Relaxed structures from a DFT study of CHNC(CH3)NCH adsorbed on Al/Co-terminated CoAl(110)

They can include metastable forms and reference structures, such as a clean host or a free molecule. Learned potentials proposed many of the starting structures, and made any amorphous part.

A slab (Al32C4Co32H5N2), relaxed in rev-vdW-DF2 with the first 32 atoms held:
75
Lattice="9.8332 0 0 -3.2777 9.2708 0 0 0 25" pbc="T T F"
Al 0 0 6
Co 2.458 0 6
Al 4.917 0 6
Co 7.375 0 6
Co -0.819 2.318 6
Al 1.639 2.318 6
Co 4.097 2.318 6
Al 6.555 2.318 6
Al -1.639 4.635 6
Co 0.819 4.635 6
Al 3.278 4.635 6
Co 5.736 4.635 6
Co -2.458 6.953 6
Al 0 6.953 6
Co 2.458 6.953 6
Al 4.917 6.953 6
Co 0.819 1.159 8.007
Al 3.278 1.159 8.007
Co 5.736 1.159 8.007
Al 8.194 1.159 8.007
Al 0 3.477 8.007
Co 2.458 3.477 8.007
Al 4.917 3.477 8.007
Co 7.375 3.477 8.007
Co -0.819 5.794 8.007
Al 1.639 5.794 8.007
Co 4.097 5.794 8.007
Al 6.555 5.794 8.007
Al -1.639 8.112 8.007
Co 0.819 8.112 8.007
Al 3.278 8.112 8.007
Co 5.736 8.112 8.007
Al 4.916 0.009 9.992
Co 7.374 0.002 10.003
Co -0.82 2.328 10.011
Al 1.648 2.298 10.022
Co 4.089 2.321 9.995
Al 6.561 2.309 10.024
Al -1.634 4.632 10.018
Co 0.818 4.623 10.006
Al 3.287 4.637 9.99
Co 5.727 4.641 10.025
Co 7.376 6.939 10.031
Al -0.024 6.969 10.016
Co 2.475 6.958 9.985
Co -0.824 9.268 9.999
Al 6.549 9.266 9.997
Al 4.907 6.959 10.061
Co 0.789 1.083 11.932
Co 5.713 1.12 11.94
Al 1.535 5.925 11.922
Co 0.83 8.193 11.925
Co 2.549 3.562 11.989
Co 7.399 3.596 12.038
Co 5.751 8.182 11.961
Al 3.244 1.196 12.144
Al 0.129 3.358 12.094
Al 5.001 3.403 12.079
Co -0.915 5.742 12.052
Co 3.981 5.695 12.104
Al 6.449 5.871 12.107
Al 3.297 8.117 12.14
Al 8.162 1.219 12.157
Al -1.62 8.093 12.168
C 2.61 4.779 13.408
C 8.157 4.537 13.523
N -0.271 4.544 13.59
H 3.705 5.299 13.686
H 7.646 4.873 14.439
N 1.852 5.027 14.503
C 0.556 4.883 14.661
C -0.057 5.071 16.009
H -0.757 5.924 15.999
H -0.631 4.18 16.308
H 0.73 5.266 16.745

A slab (Al32C4Co32H5N2), relaxed in rev-vdW-DF2 with the first 32 atoms held:
75
Lattice="9.8332 0 0 -3.2777 9.2708 0 0 0 25" pbc="T T F"
Al 0 0 6
Co 2.458 0 6
Al 4.917 0 6
Co 7.375 0 6
Co -0.819 2.318 6
Al 1.639 2.318 6
Co 4.097 2.318 6
Al 6.555 2.318 6
Al -1.639 4.635 6
Co 0.819 4.635 6
Al 3.278 4.635 6
Co 5.736 4.635 6
Co -2.458 6.953 6
Al 0 6.953 6
Co 2.458 6.953 6
Al 4.917 6.953 6
Co 0.819 1.159 8.007
Al 3.278 1.159 8.007
Co 5.736 1.159 8.007
Al 8.194 1.159 8.007
Al 0 3.477 8.007
Co 2.458 3.477 8.007
Al 4.917 3.477 8.007
Co 7.375 3.477 8.007
Co -0.819 5.794 8.007
Al 1.639 5.794 8.007
Co 4.097 5.794 8.007
Al 6.555 5.794 8.007
Al -1.639 8.112 8.007
Co 0.819 8.112 8.007
Al 3.278 8.112 8.007
Co 5.736 8.112 8.007
Al 4.924 0.006 10.011
Co 7.388 0.007 9.974
Co -0.809 2.317 9.999
Al 1.636 2.303 10.001
Co 4.098 2.317 9.991
Al 6.569 2.321 10.016
Co 0.83 4.633 10.022
Al 3.268 4.636 10.015
Co 5.714 4.65 10.02
Al 8.192 4.632 9.998
Co 2.44 6.946 10.029
Al 4.911 6.946 10.034
Co 7.364 6.95 9.996
Al -0.015 6.955 10.041
Al -3.271 9.269 10.011
Co -0.79 9.259 10.011
Co 0.834 1.149 11.935
Co 5.757 1.155 11.932
Co 7.419 3.501 11.942
Co -0.89 5.747 11.937
Co 5.744 8.129 11.949
Co 2.539 3.455 11.995
Al 3.326 8.146 11.987
Al 3.282 1.183 12.12
Al 8.212 1.183 12.144
Al 5.007 3.426 12.09
Co 4.061 5.689 12.056
Al 1.496 5.836 12.126
Al -1.655 8.098 12.081
Co 0.849 8.17 12.114
Al 0.042 3.465 12.155
Al 6.524 5.796 12.155
C 3.309 4.373 13.482
N 2.732 5.639 13.61
C 1.067 7.852 13.908
H 3.861 4.026 14.373
H 0.147 8.004 14.503
C 2.948 6.582 14.625
N 2.082 7.547 14.72
H 5 6.147 15.081
C 4.073 6.438 15.595
H 4.224 7.387 16.122
H 3.838 5.661 16.341

A slab (Al32C4Co32H5N2), relaxed in rev-vdW-DF2 with the first 32 atoms held:
75
Lattice="9.8332 0 0 -3.2777 9.2708 0 0 0 25" pbc="T T F"
Al 0 0 6
Co 2.458 0 6
Al 4.917 0 6
Co 7.375 0 6
Co -0.819 2.318 6
Al 1.639 2.318 6
Co 4.097 2.318 6
Al 6.555 2.318 6
Al -1.639 4.635 6
Co 0.819 4.635 6
Al 3.278 4.635 6
Co 5.736 4.635 6
Co -2.458 6.953 6
Al 0 6.953 6
Co 2.458 6.953 6
Al 4.917 6.953 6
Co 0.819 1.159 8.007
Al 3.278 1.159 8.007
Co 5.736 1.159 8.007
Al 8.194 1.159 8.007
Al 0 3.477 8.007
Co 2.458 3.477 8.007
Al 4.917 3.477 8.007
Co 7.375 3.477 8.007
Co -0.819 5.794 8.007
Al 1.639 5.794 8.007
Co 4.097 5.794 8.007
Al 6.555 5.794 8.007
Al -1.639 8.112 8.007
Co 0.819 8.112 8.007
Al 3.278 8.112 8.007
Co 5.736 8.112 8.007
Co 2.467 0.005 10.009
Co 7.38 0.002 10.001
Al 9.817 0.01 10.017
Co -0.798 2.312 10.027
Al 1.651 2.328 10.016
Co 4.103 2.329 9.991
Al 6.569 2.326 9.988
Co 0.814 4.639 10.014
Al 3.281 4.638 10.036
Co 5.732 4.637 10.005
Al 8.184 4.629 10.035
Al -0.01 6.945 10.006
Co 7.367 6.93 9.97
Co 2.429 6.961 10.037
Al 4.903 6.951 9.998
Al 1.662 9.259 10.03
Co 5.838 1.226 11.921
Al -1.782 8.111 11.922
Co 5.688 8.066 11.931
Al 3.48 1.145 11.979
Co 0.87 1.269 12.033
Co 7.329 3.436 11.952
Co 4.128 5.834 11.951
Co 2.342 3.434 12.065
Al -0.096 3.539 12.112
Al 1.714 5.734 12.116
Co -0.765 5.869 12.065
Co 0.777 7.994 12.06
Al 3.261 8.141 12.143
Al 8.252 1.139 12.166
Al 4.866 3.505 12.157
Al 6.58 5.773 12.157
N 2.313 1.047 13.476
C 1.748 2.33 13.545
C -0.062 6.812 13.581
N -0.31 8.182 13.591
C -1.03 9.13 14.198
H 1.243 2.585 14.492
H 0.405 6.423 14.502
H 0.534 0.245 15.399
C -1.81 8.937 15.447
H -2.051 7.874 15.583
H 2.046 0.009 16.322

A slab (Al32C4Co32H5N2), relaxed in rev-vdW-DF2 with the first 32 atoms held:
75
Lattice="9.8332 0 0 -3.2777 9.2708 0 0 0 25" pbc="T T F"
Al 0 0 6
Co 2.458 0 6
Al 4.917 0 6
Co 7.375 0 6
Co -0.819 2.318 6
Al 1.639 2.318 6
Co 4.097 2.318 6
Al 6.555 2.318 6
Al -1.639 4.635 6
Co 0.819 4.635 6
Al 3.278 4.635 6
Co 5.736 4.635 6
Co -2.458 6.953 6
Al 0 6.953 6
Co 2.458 6.953 6
Al 4.917 6.953 6
Co 0.819 1.159 8.007
Al 3.278 1.159 8.007
Co 5.736 1.159 8.007
Al 8.194 1.159 8.007
Al 0 3.477 8.007
Co 2.458 3.477 8.007
Al 4.917 3.477 8.007
Co 7.375 3.477 8.007
Co -0.819 5.794 8.007
Al 1.639 5.794 8.007
Co 4.097 5.794 8.007
Al 6.555 5.794 8.007
Al -1.639 8.112 8.007
Co 0.819 8.112 8.007
Al 3.278 8.112 8.007
Co 5.736 8.112 8.007
Al 0.005 0.007 10.034
Co 2.438 0.016 10.02
Co -0.819 2.337 10.029
Al 1.635 2.327 10.014
Co 4.098 2.317 9.991
Al 6.552 2.308 10.011
Co 0.825 4.627 10.022
Al 3.291 4.643 10.001
Co 5.757 4.612 10.012
Al 8.188 4.649 10.041
Co 2.462 6.943 9.999
Al 4.921 6.947 10.011
Co -2.459 6.965 9.996
Al 0.003 6.957 9.998
Al 1.641 9.257 10.016
Co 4.096 9.256 9.974
Co 5.747 1.141 11.932
Co 4.112 5.784 11.935
Co -0.798 5.877 11.937
Co 0.811 8.062 11.942
Co 5.722 8.098 11.949
Al 8.179 1.101 11.987
Co 2.505 3.408 11.995
Al 3.356 1.09 12.09
Co 0.908 1.229 12.055
Co 7.33 3.429 12.114
Al 4.894 3.465 12.119
Al -0.087 3.597 12.126
Al 6.564 5.814 12.082
Al 3.261 8.087 12.144
Al 1.664 5.759 12.155
Al -1.651 8.141 12.155
C 1.896 2.377 13.482
N 0.51 2.496 13.61
C 7.698 3.316 13.909
H 2.409 1.974 14.373
H 7.24 4.125 14.507
C -0.306 1.971 14.623
N 8.326 2.46 14.719
H 0.824 0.204 15.084
C 0.207 0.959 15.591
H 9.195 0.471 16.089
H 0.827 1.447 16.362
